Relaxed point defects in ScTi4N6 (Cmcm)

Each is one defect in a periodic cell, named by the atoms that it adds and removes. Nearby atoms may have rearranged, and its site needn't be the most stable one. Unless it was free, the lattice is the bulk crystal's, which may come from another functional.

One N vacancy (N59Sc10Ti40), relaxed in r2SCAN:
109
Lattice="-7.3754 -4.9299 0 7.3754 -4.9299 0 0 0 15.2425" pbc="T T T"
N -4.437 -4.93 0
N -1.47 -4.93 0
N 1.47 -4.93 0
N 4.437 -4.93 0
Ti 0 -3.63 0.742
Ti -1.559 -8.498 0.774
Ti 1.559 -8.498 0.774
Ti -2.953 -3.677 0.758
Ti 2.953 -3.677 0.758
N -1.456 -2.252 1.237
N 1.456 -2.252 1.237
N -2.954 -7.213 1.285
N 0 -7.213 1.265
N 2.954 -7.213 1.285
Ti -4.422 -6.006 2.082
Ti -1.456 -5.992 2.097
Ti 1.456 -5.992 2.097
Ti 4.422 -6.006 2.082
Ti 0 -1.071 2.132
N -5.928 -4.596 2.419
N 0 -4.563 2.446
N 5.928 -4.596 2.419
N -2.953 -4.57 2.451
N 2.953 -4.57 2.451
Sc 0 -8.401 3.801
N -4.428 -6.809 3.804
N -1.476 -6.811 3.814
N 1.476 -6.811 3.814
N 4.428 -6.809 3.804
Sc -4.425 -3.477 3.804
Sc -1.476 -3.487 3.815
Sc 1.476 -3.487 3.815
Sc 4.425 -3.477 3.804
N 0 -1.893 3.824
N -5.9 -4.585 5.17
N -2.952 -4.586 5.176
N 0 -4.588 5.178
N 2.952 -4.586 5.176
N 5.9 -4.585 5.17
Ti -4.426 -6.003 5.524
Ti -1.475 -6.005 5.529
Ti 1.475 -6.005 5.529
Ti 4.426 -6.003 5.524
Ti 0 -1.07 5.536
N -2.951 -7.212 6.354
N 0 -7.213 6.355
N 2.951 -7.212 6.354
N -1.476 -2.282 6.356
N 1.476 -2.282 6.356
Ti -1.477 -8.583 6.858
Ti 1.477 -8.583 6.858
Ti -2.95 -3.653 6.861
Ti 0 -3.653 6.862
Ti 2.95 -3.653 6.861
N -4.426 -4.93 7.621
N -1.476 -4.93 7.621
N 1.476 -4.93 7.621
N 4.426 -4.93 7.621
N 0 0 7.621
Ti -2.95 -6.207 8.381
Ti 0 -6.207 8.38
Ti 2.95 -6.207 8.381
Ti -1.477 -1.277 8.384
Ti 1.477 -1.277 8.384
N -1.476 -7.578 8.887
N 1.476 -7.578 8.887
N -2.951 -2.647 8.889
N 0 -2.647 8.887
N 2.951 -2.647 8.889
Ti 0 -8.79 9.706
Ti -4.426 -3.857 9.718
Ti -1.475 -3.855 9.714
Ti 1.475 -3.855 9.714
Ti 4.426 -3.857 9.718
N -5.9 -5.275 10.073
N -2.952 -5.274 10.067
N 0 -5.272 10.065
N 2.952 -5.274 10.067
N 5.9 -5.275 10.073
N 0 -7.967 11.418
Sc -4.425 -6.383 11.439
Sc -1.476 -6.372 11.428
Sc 1.476 -6.372 11.428
Sc 4.425 -6.383 11.439
N -4.428 -3.051 11.438
N 4.428 -3.051 11.438
N -1.476 -3.049 11.428
N 1.476 -3.049 11.428
Sc 0 -1.458 11.441
N -5.928 -5.264 12.824
N -2.953 -5.289 12.791
N 0 -5.297 12.796
N 2.953 -5.289 12.791
N 5.928 -5.264 12.824
Ti 0 -8.789 13.11
Ti -1.456 -3.867 13.146
Ti 1.456 -3.867 13.146
Ti -4.422 -3.854 13.161
Ti 4.422 -3.854 13.161
N -1.456 -7.608 14.006
N 1.456 -7.608 14.006
N -2.954 -2.647 13.957
N 0 -2.647 13.978
N 2.954 -2.647 13.957
Ti -2.953 -6.182 14.485
Ti 0 -6.229 14.5
Ti 2.953 -6.182 14.485
Ti -1.559 -1.362 14.469
Ti 1.559 -1.362 14.469
